Relaxed structures: P63/m Ca5P3O12F(11-20) on P21/c Ba3P14(011)

1 cell of Ca5P3O12F(11-20) on 1 of Ba3P14(011), with [0001] along [100]; the film is strained by +1.5% and −4.7% in the plane and +2.0% along its normal. The learned potential PET-MAD placed the film on the substrate, for up to three pairs of terminations. DFT then relaxed up to 6 Å on each side of the interface, with the rest of the substrate held and the rest of the film rigid, and the same atoms of each slab alone.

The interface (18 Ba, 40 Ca, 8 F, 96 O and 108 P atoms), relaxed in r2SCAN+rVV10:
270
Lattice="6.5364 0 0 -0.0787 16.3874 0 0 0 60.48" pbc="T T F"
P 4.071 11.385 7.412
P 2.618 12.715 8.22
Ba 1.802 9.456 8.883
P 5.427 11.335 9.123
P 5.768 13.468 9.507
P 3.735 14.065 9.611
P 0.5 6.123 9.95
P 2.545 6.594 10.448
P 2.622 12.314 10.505
P 4.075 10.745 10.764
P 5.818 7.809 10.852
Ba 1.182 15.764 10.887
P 5.298 1.695 11.326
P 6.01 5.808 11.914
P 0.719 9.046 11.886
Ba 3.244 4.07 12.43
P 2.201 7.535 12.412
Ba 6.396 12.137 12.478
P 4.102 0.326 12.553
P 0.238 2.201 12.812
P 5.551 15.292 13.192
P 0.911 6.112 13.485
P 0.51 0.304 14.06
Ba 5.051 8.326 14.223
P 3.471 12.188 14.224
P 2.025 13.774 14.277
P 3.746 1.392 14.442
P 5.771 1.986 14.85
P 2.464 10.351 14.982
P 3.962 5.451 15.33
P 0.439 10.898 15.45
P 0.8 13.013 15.93
Ba 4.478 15.013 16.184
P 2.562 6.705 16.392
P 3.739 11.548 16.404
Ba 1.822 3.24 16.611
P 5.5 5.24 16.865
P 5.862 7.355 17.345
P 2.339 12.802 17.466
P 3.837 7.902 17.814
P 0.529 16.267 17.945
P 2.633 0.473 18.353
P 4.275 4.479 18.519
P 2.829 6.065 18.572
Ba 1.25 9.927 18.572
P 5.869 1.562 18.736
P 5.333 12.089 19.279
P 0.733 2.911 19.674
P 6.058 16.008 19.916
P 2.271 1.482 20.273
Ba 6.458 6.084 20.357
P 4.108 10.687 20.439
Ba 3.15 14.278 20.357
P 0.243 12.548 20.797
P 5.646 9.258 21.039
P 1.046 0.08 21.434
P 0.51 10.607 21.977
Ba 5.13 2.242 22.141
P 3.55 6.104 22.141
P 2.104 7.689 22.194
P 3.746 11.695 22.36
P 5.771 12.289 22.768
P 2.543 4.266 22.899
P 3.962 15.754 23.247
P 0.517 4.813 23.368
P 0.879 6.929 23.848
Ba 4.557 8.928 24.101
P 2.64 0.621 24.309
P 3.818 5.464 24.321
Ba 1.822 13.543 24.529
P 5.5 15.543 24.783
P 5.94 1.271 25.263
P 2.417 6.717 25.383
P 3.915 1.818 25.731
P 0.608 10.183 25.863
P 2.633 10.776 26.271
P 4.275 14.782 26.436
Ba 1.328 3.843 26.49
P 2.829 16.368 26.489
P 5.871 11.839 26.739
P 5.465 6.054 27.28
P 0.725 13.211 27.637
P 6.159 9.924 27.916
Ba 0.052 0.053 28.117
Ba 3.169 8.137 28.218
P 2.324 11.809 28.199
P 4.189 4.702 28.466
P 0.371 6.515 28.804
P 5.738 3.255 29.03
P 1.137 10.392 29.396
P 3.735 0.303 29.529
P 2.235 1.799 29.806
P 0.61 4.581 29.998
P 2.809 14.71 30.073
P 3.855 5.785 30.372
Ba 5.32 12.636 30.477
P 5.907 6.318 30.796
P 0.822 15.067 30.803
P 1.143 0.786 31.424
P 4.122 15.828 31.552
Ba 4.469 2.919 32.011
P 2.728 0.304 32.805
O 5.41 13.272 33.046
Ca 0.316 9.108 33.744
O 5.646 10.89 33.697
Ca 0.428 14.947 33.822
F 2.784 3.911 33.894
P 5.489 12.31 34.243
O 5.385 7.714 34.457
O 4.833 1.885 34.571
O 0.538 0.824 34.691
O 2.141 8.15 34.823
Ca 2.226 5.801 34.952
Ca 2.495 1.9 35.053
O 0.191 12.765 35.093
O 4.319 12.448 35.238
O 5.123 15.711 35.153
P 5.667 0.783 35.29
O 2.067 14.617 35.391
O 0.124 5.856 35.627
P 5.447 6.813 35.664
O 4.236 5.87 35.787
O 0.874 9.893 36.018
Ca 5.487 3.779 36.107
P 2.143 8.98 36.134
Ca 2.234 12.166 36.071
O 3.31 9.962 36.273
O 1.11 3.231 36.445
O 2.445 0.369 36.829
O 5.617 1.196 36.78
O 3.514 3.103 36.833
P 2.159 15.222 36.772
Ca 5.39 13.986 36.859
O 5.499 7.633 36.988
Ca 5.397 10.016 37.204
O 2.116 8.031 37.348
P 2.207 3.621 37.444
O 3.306 14.527 37.547
O 2.211 5.135 37.646
O 0.867 14.927 37.588
O 5.488 4.899 38.14
F 5.405 12.058 38.27
Ca 0.6 1.001 38.422
Ca 3.905 1.192 38.442
Ca 0.577 6.615 38.421
Ca 3.819 6.64 38.373
F 2.051 12.001 38.356
O 2.046 2.84 38.754
O 5.507 2.608 39.241
O 0.134 9.241 39.2
O 4.228 9.203 39.204
O 5.387 16.078 39.289
P 5.479 4.111 39.469
Ca 2.16 14.062 39.537
Ca 2.189 10.093 39.584
O 2.231 0.036 39.768
O 5.468 7.217 40.034
P 5.461 8.762 40.027
O 2.2 6.598 40.114
O 0.158 4.577 40.282
O 4.26 4.569 40.283
O 4.217 14.158 40.445
O 0.108 14.168 40.452
P 5.426 15.104 40.459
Ca 5.444 12.079 40.713
Ca 2.209 3.846 40.849
P 2.227 0.82 41.099
O 1.009 1.755 41.106
O 3.437 1.765 41.114
O 0.962 11.353 41.275
O 3.396 11.35 41.283
O 5.456 9.328 41.444
P 2.195 7.162 41.532
O 2.188 8.708 41.525
O 5.422 15.888 41.79
Ca 5.493 1.863 42.023
Ca 5.465 5.834 41.976
P 2.176 11.815 42.091
O 0.981 6.676 42.336
O 3.414 6.686 42.336
O 2.171 13.327 42.317
O 2.152 16.241 42.281
O 5.434 13.079 42.887
F 2.213 3.868 43.155
F 5.481 3.863 43.157
Ca 0.537 9.328 43.156
Ca 3.835 9.327 43.151
Ca 0.542 14.79 43.158
Ca 3.779 14.797 43.161
O 2.179 11.041 43.427
O 4.28 1.043 43.977
O 0.177 1.055 43.974
O 5.462 7.875 44.029
O 5.448 10.793 43.996
P 5.439 12.305 44.222
Ca 2.229 1.9 44.338
Ca 2.199 5.868 44.29
O 2.192 8.23 44.521
P 5.5 0.569 44.78
O 5.429 15.41 44.788
O 2.161 14.792 44.867
O 0.118 12.771 45.035
O 4.221 12.762 45.036
O 0.147 5.974 45.205
O 4.256 5.964 45.198
P 5.465 6.91 45.212
Ca 5.483 3.885 45.466
Ca 2.17 12.04 45.602
P 2.188 9.013 45.852
O 0.97 9.949 45.859
O 3.397 9.959 45.867
O 1.001 3.16 46.028
O 3.435 3.156 46.036
O 5.495 1.135 46.197
O 2.227 0.515 46.278
P 2.155 15.356 46.285
O 5.461 7.694 46.543
Ca 5.426 14.028 46.729
P 2.216 3.621 46.844
Ca 5.454 10.057 46.776
O 2.175 8.054 47.039
O 2.21 5.133 47.071
O 0.927 14.899 47.098
O 3.367 14.889 47.114
O 5.437 4.907 47.536
Ca 0.573 1.12 47.902
Ca 3.856 1.143 47.931
Ca 0.624 6.574 47.922
Ca 3.847 6.671 47.923
F 2.13 12.082 47.937
F 5.33 12.089 47.898
O 2.213 2.849 48.18
O 5.509 2.628 48.678
O 0.072 9.492 48.739
O 4.186 9.197 48.757
P 5.492 4.147 48.867
O 5.38 16.112 48.907
Ca 2.098 14.062 49.065
Ca 2.152 10.14 49.262
O 2.169 0.055 49.376
O 5.616 7.303 49.521
O 0.206 4.636 49.602
O 2.344 6.487 49.627
P 5.468 8.84 49.555
O 4.31 4.596 49.725
O 0.016 14.131 49.945
Ca 5.499 11.929 50.138
P 5.412 15.137 50.093
Ca 2.222 4.004 50.235
O 4.131 14.239 50.166
O 3.459 1.872 50.475
P 2.23 0.959 50.641
O 1.032 1.917 50.602
O 1.022 11.553 50.873
O 1.963 8.557 50.985
O 5.428 9.415 50.96
O 3.453 11.364 50.999
P 2.266 7.049 51.072
Ca 5.497 1.926 51.258
Ca 5.584 5.803 51.393
O 5.417 15.93 51.425
O 1.235 6.203 51.818
O 3.634 6.958 51.821
O 2.294 0.168 51.934
P 2.185 11.764 51.869
Ca 3.639 9.289 52.298
O 2.254 13.232 52.277
Ca 3.53 14.908 52.316
F 5.408 3.78 52.351
O 2.202 10.835 53.069

The strained slab of P63/m Ca5P3O12F(11-20) alone (40 Ca, 8 F, 96 O and 24 P atoms), relaxed in r2SCAN+rVV10:
168
Lattice="6.5364 0 0 -0.0787 16.3874 0 0 0 33.6" pbc="T T F"
O 5.464 13.244 6.901
Ca 0.356 9.241 7.604
Ca 0.348 14.821 7.649
F 2.16 3.958 7.651
O 5.536 10.86 7.745
O 5.607 7.585 8.033
O 0.399 0.771 8.137
O 4.533 1.518 8.138
P 5.455 12.336 8.119
O 2.232 8.223 8.522
Ca 2.347 1.932 8.57
Ca 2.236 5.839 8.705
P 5.566 0.673 8.878
O 0.179 12.764 8.981
O 2.128 14.711 8.997
O 5.193 15.55 8.951
O 4.289 12.565 9.102
O 4.324 5.8 9.297
P 5.509 6.776 9.31
O 0.202 5.869 9.507
Ca 5.515 3.736 9.72
O 0.912 9.884 9.782
Ca 2.234 12.196 9.839
P 2.2 8.995 9.864
O 3.323 10.012 10.049
O 1.06 3.122 10.244
O 5.643 1.223 10.328
O 3.498 3.095 10.348
O 2.399 0.432 10.437
P 2.172 15.282 10.402
O 5.404 7.663 10.583
Ca 5.401 13.99 10.705
Ca 5.415 10.049 10.886
O 2.164 7.997 11.032
P 2.249 3.586 11.086
O 3.314 14.629 11.212
O 0.894 14.929 11.205
O 2.257 5.107 11.268
O 5.477 4.891 11.78
Ca 0.623 1.067 12.031
Ca 3.935 1.161 12.041
Ca 0.578 6.586 12.025
F 5.414 12.041 12.018
Ca 3.832 6.625 12.071
F 2.067 12.036 12.072
O 2.208 2.83 12.422
O 0.147 9.24 12.841
O 5.522 2.61 12.873
O 4.241 9.206 12.857
O 5.42 16.068 12.918
P 5.493 4.114 13.115
Ca 2.204 10.097 13.23
Ca 2.174 14.065 13.183
O 2.246 0.04 13.414
O 5.483 7.22 13.68
P 5.475 8.766 13.673
O 2.214 6.601 13.76
O 0.172 4.58 13.928
O 4.275 4.572 13.929
O 0.122 14.171 14.098
O 4.231 14.161 14.091
P 5.44 15.107 14.105
Ca 5.458 12.082 14.358
Ca 2.223 3.849 14.495
P 2.241 0.823 14.745
O 1.023 1.759 14.752
O 3.451 1.769 14.759
O 0.976 11.357 14.921
O 3.41 11.353 14.928
O 5.47 9.332 15.09
P 2.209 7.166 15.178
O 2.202 8.712 15.171
O 5.436 15.891 15.435
Ca 5.48 5.837 15.622
Ca 5.507 1.866 15.669
P 2.191 11.818 15.737
O 2.166 16.244 15.927
O 0.995 6.679 15.982
O 3.428 6.689 15.981
O 2.185 13.331 15.963
O 5.448 13.082 16.533
F 2.228 3.871 16.8
F 5.496 3.867 16.803
Ca 0.551 9.331 16.802
Ca 3.849 9.33 16.797
Ca 0.556 14.793 16.804
Ca 3.794 14.801 16.807
O 2.193 11.044 17.073
O 4.294 1.046 17.622
O 0.191 1.058 17.62
O 5.462 10.796 17.642
O 5.476 7.878 17.675
Ca 2.214 5.871 17.936
P 5.454 12.308 17.868
Ca 2.243 1.903 17.983
O 2.206 8.233 18.167
P 5.514 0.572 18.426
O 5.443 15.414 18.433
O 2.175 14.795 18.513
O 0.133 12.774 18.681
O 4.235 12.766 18.682
O 4.271 5.967 18.844
O 0.161 5.977 18.851
P 5.48 6.913 18.858
Ca 5.498 3.888 19.111
Ca 2.184 12.043 19.248
P 2.202 9.017 19.498
O 0.984 9.952 19.505
O 3.411 9.962 19.512
O 1.016 3.163 19.674
O 3.449 3.16 19.681
O 5.51 1.138 19.843
O 2.242 0.518 19.924
P 2.169 15.359 19.931
O 5.476 7.697 20.189
Ca 5.468 10.06 20.422
Ca 5.44 14.031 20.375
P 2.23 3.624 20.49
O 2.224 5.137 20.716
O 2.189 8.057 20.684
O 0.942 14.902 20.744
O 3.382 14.892 20.759
O 5.451 4.91 21.182
Ca 0.587 1.124 21.548
F 5.344 12.092 21.544
Ca 3.87 1.147 21.577
Ca 0.638 6.577 21.568
Ca 3.861 6.674 21.569
F 2.144 12.085 21.583
O 2.227 2.852 21.826
O 5.523 2.631 22.324
O 4.201 9.201 22.402
O 0.086 9.495 22.385
P 5.506 4.15 22.513
O 5.394 16.115 22.552
Ca 2.112 14.066 22.711
Ca 2.166 10.144 22.907
O 2.183 0.058 23.022
O 0.22 4.64 23.248
O 5.631 7.306 23.167
P 5.482 8.844 23.201
O 2.358 6.491 23.273
O 4.324 4.599 23.371
O 0.03 14.134 23.591
P 5.426 15.14 23.739
Ca 5.513 11.932 23.783
O 4.145 14.242 23.812
Ca 2.237 4.008 23.881
O 3.473 1.876 24.12
O 1.046 1.92 24.248
P 2.244 0.962 24.287
O 1.036 11.556 24.519
O 1.978 8.56 24.63
O 5.442 9.418 24.606
O 3.468 11.368 24.644
P 2.28 7.053 24.718
Ca 5.512 1.929 24.904
Ca 5.599 5.807 25.039
O 5.431 15.934 25.071
O 1.249 6.206 25.464
O 3.648 6.961 25.467
P 2.199 11.767 25.514
O 2.308 0.172 25.579
Ca 3.653 9.293 25.944
O 2.268 13.235 25.922
F 5.422 3.784 25.997
Ca 3.544 14.912 25.962
O 2.216 10.838 26.715
